Relaxed structures: amorphous As41Ge18Te41

A learned potential made each cell by melting and quenching, and DFT then relaxed it at 0 K.

A cell of the glass, with its volume free (As40Ge18Te40), relaxed in r2SCAN+rVV10:
98
Lattice="14.456 0 0 0 14.456 0 0 0 14.456" pbc="T T T"
Te 1.922 1.712 0.17
Ge 1.218 9.865 0.283
Te 11.695 5.345 0.633
Te 12.673 1.213 0.748
As 2.493 5.528 0.811
As 6.916 12.498 1.095
Te 6.547 8.685 1.194
Te 8.851 2.872 1.497
As 8.377 10.536 1.652
Te 4.536 4.175 1.777
As 7.647 6.323 1.857
As 4.621 12.094 1.927
Ge 11.412 3.14 2.038
Te 12.685 11.615 2.265
Te 1.936 13.949 2.792
As 9.796 7.169 2.851
Te 1.058 9.64 2.877
Ge 12.157 14.21 2.856
Te 6.087 13.759 3.266
Te 9.602 14.118 3.345
As 3.238 8.297 3.515
As 0.5 1.533 3.607
Ge 4.673 10.359 3.711
As 6.465 6.325 4.054
Te 13.897 5.008 4.255
Ge 0.276 12.425 4.314
As 11.76 3.499 4.443
Ge 10.066 5.34 4.53
Te 11.311 10.343 4.526
As 8.138 8.046 4.629
As 13.366 0.183 4.918
Te 7.053 10.417 4.894
Te 4.149 1.7 5.138
As 7.762 4.546 5.195
Te 3.057 5.453 5.6
Te 3.26 11.545 5.634
Te 10.37 12.75 5.619
Ge 1.654 2.083 5.717
Ge 2.538 8.986 5.828
Te 11.239 6.795 6.338
As 0.148 8.431 6.383
Ge 13.63 10.831 6.419
As 0.87 4.363 6.45
As 7.482 1.338 6.692
As 8.922 7.776 6.972
As 7.076 13.372 7.103
As 7.488 5.742 7.332
Te 4.184 7.667 7.383
Ge 5.149 1.418 7.496
Te 11.268 1.256 7.642
Te 1.188 0.404 7.685
Te 11.482 10.345 8.096
Te 5.66 10.057 8.382
Te 1.24 11.293 8.477
As 5.003 13.589 8.502
As 12.598 3.287 8.715
As 9.194 4.581 8.736
Te 4.772 3.671 8.753
As 0.727 8.716 8.786
Ge 8.194 2.276 8.859
Te 8.772 12.927 9.1
Te 0.344 2.097 9.676
Ge 12.94 9.045 9.818
As 9.929 0.847 9.876
Te 1.826 5.886 10.258
Te 8.471 8.69 10.29
As 5.778 6.35 10.529
Te 12.171 6.601 10.465
Ge 6.583 14.022 10.508
As 6.438 2.715 10.603
Ge 7.745 4.848 10.74
Ge 0.188 12.202 10.728
Te 12.792 14.007 10.819
Ge 5.121 9.917 10.896
Te 11.581 3.163 11.13
As 11.266 11.883 11.253
Te 2.479 13.373 11.281
As 2.717 9.893 11.516
As 2.646 3.79 11.611
Ge 10.121 7.369 11.885
As 13.256 10.446 11.859
As 6.537 8.189 12.006
Ge 2.293 7.569 12.177
Te 5.98 12.016 12.225
As 4.685 5.011 12.396
As 8.576 5.696 12.903
Te 4.369 1.391 13.335
As 10.041 3.873 13.644
As 1.245 4.069 13.629
Te 10.345 12.746 13.58
Te 0.151 7.732 13.675
As 8.929 10.535 13.66
As 3.975 6.825 13.822
As 3.445 10.379 13.812
As 2.719 12.791 13.817
Te 10.978 8.861 13.877
As 5.813 3.474 14.048
Te 0.111 12.234 14.226

A cell of the glass, with its volume free (As42Ge18Te42), relaxed in r2SCAN+rVV10:
102
Lattice="14.6739 0 0 0 14.6739 0 0 0 14.6739" pbc="T T T"
Te 12.035 7.702 0.535
As 5.54 6.275 0.827
As 7.515 9.773 0.797
As 5.043 12.746 0.759
Te 5.184 2.009 1.119
Te 0.649 2.58 1.307
Te 8.816 4.773 1.373
Te 3.017 5.851 1.358
Te 8.486 13.305 1.414
Ge 13.024 9.982 1.497
Te 11.389 1.355 1.704
Ge 5.753 8.438 1.959
Te 14.489 13.163 2.122
As 10.903 11.147 2.274
Te 3.224 9.139 2.456
Ge 13.213 2.882 2.843
Te 7.868 0.827 2.928
Ge 0.801 0.658 3.107
Ge 0.175 9.706 3.302
Te 12.039 5.09 3.522
Te 10.421 9.106 3.739
Ge 9.699 3.896 3.787
Te 3.203 0.11 3.898
Te 5.029 4.172 3.864
As 10.202 1.44 4.049
Ge 3.949 11.112 4.005
Te 7.006 7.591 4.109
Te 11.517 12.979 4.133
As 6.326 11.599 4.219
Te 1.143 5.649 4.398
As 0.08 11.992 4.435
Ge 2.564 3.237 4.591
Te 13.15 8.42 4.907
Te 13.976 1.671 5.01
As 9.151 12.509 5.173
As 2.404 12.59 5.167
Ge 5.008 6.327 5.297
As 9.135 5.363 5.741
As 5.902 13.584 5.718
As 2.679 7.239 5.764
As 8.088 0.052 5.952
Te 5.186 10.065 6.127
As 9.155 8.821 6.767
As 7.364 4.124 6.979
Te 3.22 3.204 7.226
Te 10.792 3.942 7.224
As 12.724 9.869 7.204
Te 9.794 11.3 7.399
Ge 2.126 5.528 7.492
Te 14.21 5.309 7.587
As 5.739 5.849 7.625
As 1.523 10.847 7.757
As 6.536 12.422 7.805
Te 13.611 13.748 7.845
Te 7.059 8.006 8.442
Te 11.123 8.093 8.378
As 3.022 14.355 8.362
Te 7.266 0.206 8.563
As 3.589 10.104 8.874
As 8.826 3.995 8.989
Te 14.605 9.206 8.968
Ge 4.435 12.433 9.023
Ge 1.136 12.939 9.011
Te 13.44 1.469 9.134
Te 2.521 6.288 10.056
Ge 14.531 5.68 10.195
Te 8.967 6.406 10.25
Te 10.189 13.737 10.268
Te 5.942 3.64 10.529
As 3.697 0.533 10.599
As 3.288 3.729 10.629
As 11.926 11.8 10.656
Te 7.933 10.969 10.765
As 11.574 1.163 11.009
As 12.817 7.21 11.252
As 4.949 13.17 11.309
Te 3.099 9.514 11.414
As 0.824 12.823 11.444
As 10.276 10.065 11.563
Te 11.22 5.179 11.651
Te 14.617 3.609 11.844
As 1.582 0.415 11.897
Ge 2.996 11.955 12.195
Ge 5.717 4.708 12.897
Ge 11.952 12.434 13.019
As 7.965 12.562 12.971
As 3.383 3.824 13.109
Te 12.705 0.28 13.211
Te 8.81 2.006 13.199
As 5.578 7.168 13.183
As 13.965 7.518 13.432
As 2.309 5.995 13.509
Te 8.068 7.837 13.733
As 9.927 11.242 13.796
Te 13.943 10.948 13.899
As 6.113 11.098 13.885
As 5.078 0.112 13.961
As 0.021 5.162 13.966
As 2.58 0.06 14.214
Ge 7.076 3.377 14.541
Ge 10.731 3.402 14.519
As 2.706 12.283 14.614

A cell of the glass, with its volume free (As40Ge18Te40), relaxed in r2SCAN+rVV10:
98
Lattice="14.383 0 0 0 14.383 0 0 0 14.383" pbc="T T T"
Te 11.934 5.088 0.013
Te 5.271 12.481 0.092
As 6.694 1.057 0.649
Ge 7.422 3.429 0.655
Te 3.788 7.884 0.697
Ge 5.976 5.577 0.78
Te 11.115 8.992 0.751
Te 0.681 11.939 0.935
Ge 13.917 9.526 1.232
Te 1.478 4.607 1.431
As 3.276 14.346 1.642
As 4.746 1.925 2.032
Te 10.485 14.056 1.953
Te 8.196 6.969 2.152
As 8.105 13.23 2.733
As 11.677 5.353 2.777
As 1.072 8.287 2.776
As 8.581 10.766 2.882
Te 8.617 3.589 2.989
Te 1.048 0.742 3.075
Te 12.662 2.926 3.22
Te 5.997 10.469 3.319
Ge 10.351 1.688 3.572
Te 4.203 6.531 3.845
Ge 6.4 7.949 3.88
Te 5.314 0.362 4.119
Te 13.63 6.772 4.053
As 0.684 10.12 4.45
Te 11.827 11.262 4.515
Te 2.913 11.591 4.661
Te 2.479 3.404 4.945
As 9.826 7.638 5.202
Ge 8.661 13.207 5.164
As 12.299 13.776 5.202
As 9.377 10.855 5.266
As 1.528 13.788 5.268
Te 10.504 5.15 5.648
Ge 3.328 1.082 5.783
As 10.24 0.586 5.857
Ge 4.339 4.989 6.005
Te 6.568 3.623 6.241
Te 7.445 7.698 6.247
As 0.864 8.488 6.302
As 3.34 8.698 6.657
Te 14.022 1.653 6.792
Te 6.588 12.999 6.78
Te 11.567 8.633 7.241
As 13.351 13.589 7.465
Ge 11.767 6.133 7.736
As 0.062 10.235 7.891
Te 14.248 5.397 7.969
Te 3.677 6.511 8.121
As 3.637 1.048 8.263
Ge 5.806 2.219 8.288
Te 2.726 10.535 8.576
Te 7.496 0.288 8.837
Te 10.292 11.782 8.793
Ge 13.422 3.094 8.857
As 2.507 3.196 8.869
As 11.519 14.041 9.085
Te 10.826 2.898 9.225
As 13.405 8.735 9.499
Te 6.338 9.52 9.817
Te 10.466 5.541 9.943
As 5.983 3.897 10.102
Te 1.007 13.267 10.206
Ge 11.748 10.313 10.43
As 0.705 2.474 10.548
As 2.579 8.793 10.574
As 3.773 3.291 11.011
Te 9.777 8.713 11.181
Ge 12.889 13.625 11.154
As 7.197 2.122 11.396
As 0.428 4.716 11.638
As 4.471 10.047 11.555
As 8.012 10.644 11.583
As 2.785 5.449 11.768
As 0.814 10.09 11.821
As 12.667 1.515 12.132
As 5.142 13.592 12.151
Te 9.224 14.011 12.216
Ge 2.627 13.266 12.318
As 12.584 11.524 12.424
Te 6.4 6.173 12.501
Te 8.982 3.578 12.77
As 5.384 1.59 13.026
Ge 12.094 7.536 13.016
Ge 5.46 8.509 13.201
As 10.537 1.458 13.544
Te 0.409 8.056 13.482
As 2.427 11.114 13.562
Te 10.283 11.787 13.673
Te 2.063 1.072 13.756
Ge 14.278 3.839 13.945
As 7.36 9.894 13.936
As 8.85 7.906 14.093
Ge 3.537 5.217 14.226
As 13.845 1.381 14.326

A cell of the glass, with its volume free (As42Ge18Te42), relaxed in r2SCAN+rVV10:
102
Lattice="14.5847 0 0 0 14.5847 0 0 0 14.5847" pbc="T T T"
As 13.19 12.726 0.04
As 7.235 8.126 0.062
Ge 8.155 4.124 0.196
Te 0.892 6.968 0.193
As 5.856 14.082 0.166
Te 11.866 5.834 0.347
As 8.569 1.694 0.462
As 2.485 12.771 1.379
Te 2.87 2.542 1.533
As 11.243 9.092 1.499
Ge 3.94 0.082 1.692
Ge 8.969 8.046 1.805
As 3.894 9.249 1.96
Te 11.421 0.676 2.142
Ge 13.846 1.562 2.28
Te 8.786 5.447 2.401
Te 7.146 13.178 2.433
As 3.617 6.88 2.539
Ge 0.006 7.873 2.471
Te 14.555 10.504 2.552
As 12.248 7.116 2.664
Te 6.294 2.589 2.837
As 14.052 3.881 3.111
As 10.585 10.626 3.386
Ge 2.33 10.201 3.632
As 5.453 0.166 3.679
As 8.409 9.389 3.842
Te 0.325 14.382 3.942
Te 3.318 3.557 4.095
As 1.62 6.826 4.075
As 8.559 2.372 4.17
As 11.915 4.102 4.337
Te 5.42 6.929 4.421
Te 3.35 12.351 4.734
Ge 0.866 3.379 5.027
As 11.904 9.199 4.98
Te 9.761 7.739 5.474
As 1.847 8.755 5.545
As 5.331 10.941 5.677
Te 8.696 13.299 5.662
Te 8.405 4.32 5.939
As 7.47 1.036 5.95
As 12.668 5.759 6.026
Ge 4.266 8.669 5.979
Te 11.962 2.103 6.114
As 0.619 1.18 6.164
Te 3.343 1.005 6.398
As 0.49 5.182 6.654
Ge 11.851 10.253 7.26
As 8.979 2.264 7.525
Te 12.592 12.8 7.454
Te 1.339 11.959 7.725
As 11.953 4.136 7.869
Te 10.065 13.731 8.04
Te 3.373 4.092 8.058
Te 9.348 9.752 8.241
Te 5.184 7.925 8.313
Te 13.623 8.59 8.344
Te 5.546 11.374 8.313
As 14.346 3.732 8.55
Ge 3.72 0.31 8.865
As 3.031 6.562 8.98
Te 6.276 14.257 8.972
Te 6.992 2.569 9.302
Te 8.731 5.687 9.326
Ge 10.808 7.457 9.528
Ge 0.241 10.535 9.617
As 2.141 13.319 9.887
As 0.153 5.694 10.089
Ge 3.685 11.458 10.308
Te 3.187 2.326 10.412
Te 8.972 11.546 10.419
Te 11.207 1.969 10.509
As 6.984 6.845 10.892
As 2.113 9.619 10.951
Te 12.895 11.673 10.974
Ge 8.91 2.992 11.252
Te 12.435 5.328 11.307
Ge 3.697 6.12 11.336
As 7.055 10.108 11.492
As 5.748 4.752 11.591
As 5.643 12.201 11.686
Te 10.44 8.636 12.023
Te 1.604 4.795 12.128
Te 3.716 0.068 12.608
As 10.899 0.089 12.742
Te 7.6 1.182 12.688
Ge 8.511 6.968 12.812
As 13.388 14.392 12.796
Te 4.374 8.163 12.873
As 9.656 4.785 12.969
As 12.724 7.413 12.971
Ge 1.513 10.863 13.047
As 13.644 10.635 13.286
As 1.704 13.336 13.754
As 7.738 10.433 13.857
Te 5.669 4.713 14.212
Te 5.188 11.554 14.244
Te 0.07 1.604 14.354
Te 10.61 12.344 14.372
As 10.98 1.915 14.458
Ge 2.468 9.053 14.511

A cell of the glass, with its volume free (As40Ge18Te40), relaxed in r2SCAN+rVV10:
98
Lattice="14.4451 0 0 0 14.4451 0 0 0 14.4451" pbc="T T T"
As 10.684 7.8 0.113
As 9.55 1.752 0.234
As 7.304 0.681 0.326
Te 0.984 8.66 0.407
Ge 10.217 11.963 0.378
Te 12.031 10.055 0.534
As 5.711 2.501 0.701
As 0.728 0.443 0.799
Te 0.371 12.303 0.84
Ge 7.316 9.342 0.902
As 7.833 11.82 0.885
As 11.131 13.902 1.58
Ge 9.313 2.619 2.523
Te 8.213 4.974 2.678
Ge 1.129 7.879 2.943
As 13.002 12.843 2.887
As 2.126 3.088 3.049
Te 3.942 4.966 3.029
As 14.116 0.624 3.069
Te 3.563 0.892 3.191
As 14.07 5.881 3.322
As 7.978 11.764 3.326
Te 11.658 2.905 3.523
Te 3.842 11.036 3.457
Ge 9.659 13.55 3.528
Te 9.652 9.767 3.593
Te 6.155 7.87 3.669
Ge 3.499 8.423 3.738
Te 7.793 0.925 3.826
Te 0.139 10.031 4.139
As 1.586 13.97 4.257
Te 11.826 7.051 4.59
As 7.15 4.118 4.891
Te 11.423 13.6 5.443
Ge 1.721 3.06 5.485
Ge 4.252 5.613 5.596
Te 14.348 4.887 5.741
As 6.596 6.387 5.838
Ge 11.439 1.849 5.99
As 13.701 8.386 5.952
As 3.406 11.22 6.059
As 0.788 0.875 6.184
Te 2.711 7.653 6.153
As 9.085 3.023 6.305
Te 9.29 10.288 6.341
As 6.877 11.505 6.436
Te 4.604 13.567 6.376
Te 3.785 3.53 7.044
As 5.214 9.756 6.956
Te 9.814 7.204 7.074
As 12.514 10.096 7.334
Te 10.662 4.608 7.694
As 7.374 1.897 7.838
As 14.284 11.771 7.826
Te 2.531 0.112 7.982
Te 8.922 14.327 8.649
Ge 7.295 12.26 8.734
As 12.673 8.285 9.014
Ge 1.634 10.491 9.107
Te 0.832 8.007 9.297
Ge 4.182 10.09 9.264
Te 4.844 6.842 9.391
Te 8.549 10.005 9.39
Te 7.644 3.893 9.537
As 12.757 12.632 9.556
As 13.712 0.491 9.777
Te 0.192 4.055 9.791
Te 4.991 12.564 10.009
Te 11.384 1.57 10.474
Te 11.091 5.806 10.906
As 5.791 8.61 11.042
As 3.815 5.137 11.101
As 12.304 9.431 11.211
Ge 5.751 3.61 11.319
Ge 12.585 3.704 11.364
As 4.896 1.346 11.451
Te 1.757 2.722 11.645
Ge 9.95 10.22 11.566
Te 1.492 11.3 11.614
As 13.402 11.665 11.779
As 0.539 0.375 11.92
Te 7.309 0.429 12.076
As 7.557 6.995 12.104
Te 10.143 12.703 12.294
As 3.768 8.532 12.452
Ge 6.251 12.282 12.534
Ge 12.226 7.373 12.656
As 3.933 6.237 13.315
As 8.797 8.793 13.3
Te 0.116 6.491 13.399
Ge 6.699 4.062 13.533
Te 9.276 4.078 13.528
As 13.21 0.702 13.675
As 3.961 1.435 13.712
Te 13.02 3.304 13.944
As 6.239 6.369 14.102
Te 4.234 13.242 14.078
Te 4.766 9.918 14.43

A cell of the glass, with its volume free (As42Ge18Te42), relaxed in r2SCAN+rVV10:
102
Lattice="14.6691 0 0 0 14.6691 0 0 0 14.6691" pbc="T T T"
As 11.626 11.671 0.052
Te 3.52 12.31 0.069
Ge 13.868 3.948 0.437
Ge 6.809 2.434 0.706
Ge 7.523 13.271 0.782
Te 5.493 0.214 1.282
As 10.029 1.648 1.352
Te 12.923 6.168 1.449
As 9.146 4.838 1.695
Te 2.781 7.505 1.665
Te 7.377 10.859 1.759
As 9.693 13.903 1.764
Te 13.491 1.967 2.078
Ge 4.81 5.921 2.07
Te 11.005 8.928 2.435
As 6.449 7.744 2.476
As 8.247 2.758 2.669
Ge 1.403 2.057 2.806
Te 2.2 14.143 2.822
Te 0.368 10.241 2.853
As 11.25 4.952 3.056
Ge 8.147 6.28 3.411
Ge 9.25 10.998 3.721
Te 4.471 10.946 3.94
Ge 0.545 12.6 4.015
As 12.89 13.355 4.006
Te 3.713 4.647 4.059
As 10.354 7.072 4.15
Te 8.192 13.66 4.077
Ge 12.908 9.631 4.21
As 5.602 8.665 4.641
As 6.368 1.42 5.06
Te 0.843 1.874 5.542
As 9.427 3.399 5.463
Ge 5.652 3.731 5.532
As 13.008 7.458 5.483
Te 7.944 9.434 5.524
As 12.059 11.582 5.537
As 12.989 0.684 5.553
As 7.674 5.155 5.565
As 14.281 4.262 5.85
As 2.77 10.255 5.9
As 1.526 12.371 6.243
Te 9.703 14.389 6.269
Te 4.581 0.185 6.526
Ge 6.101 12.577 6.61
As 8.109 1.798 6.836
As 10.878 4.837 6.901
As 0.339 7.74 7.002
Ge 13.967 11.76 7.143
Te 11.209 8.403 7.164
As 4.748 6.47 7.413
As 12.679 3.32 7.592
As 0.946 5.396 7.637
Te 4.457 3.868 7.851
Te 4.402 10.871 7.911
Te 13.381 14.221 7.861
As 7.208 6.706 8.025
Ge 13.308 8.307 8.711
As 7.571 4.402 8.905
As 2.966 13.656 9.072
As 9.965 4.912 9.218
Ge 13.807 4.793 9.294
Te 7.07 12.743 9.332
Te 1.955 1.413 9.51
Te 3.616 7.622 9.454
Te 13.655 10.741 9.533
Te 9.043 0.37 9.973
Te 6.638 8.367 10.047
Te 9.459 8.972 10.08
Te 10.862 2.653 10.165
Ge 5.022 13.947 10.429
As 12.73 6.715 10.496
Te 3.424 4.88 11.128
As 10.703 13.26 11.146
Te 12.92 14.629 11.098
As 14.296 3.237 11.232
Te 1.698 12.926 11.268
Te 5.762 1.612 11.413
Te 7.345 4.277 11.468
As 2.234 10.367 11.525
As 4.716 10.369 11.529
Ge 3.233 2.294 11.632
Te 0.109 7.307 12.065
Ge 1.086 4.914 12.273
As 6.251 7.215 12.539
Ge 4.952 12.551 12.539
As 9.26 9.512 12.615
Te 11.846 9.825 12.848
Te 7.575 12.65 12.928
Te 12.335 3.761 12.952
Te 8.676 7.031 13.417
As 12.935 0.293 13.709
Te 8.77 2.012 13.704
As 5.378 9.307 13.667
As 10.698 13.783 13.652
As 3.192 8.17 13.823
Te 2.001 1.668 13.932
As 1.913 10.313 13.981
As 1.612 4.184 14.602
Te 5.35 4.484 14.556
Te 14.036 12.703 14.636
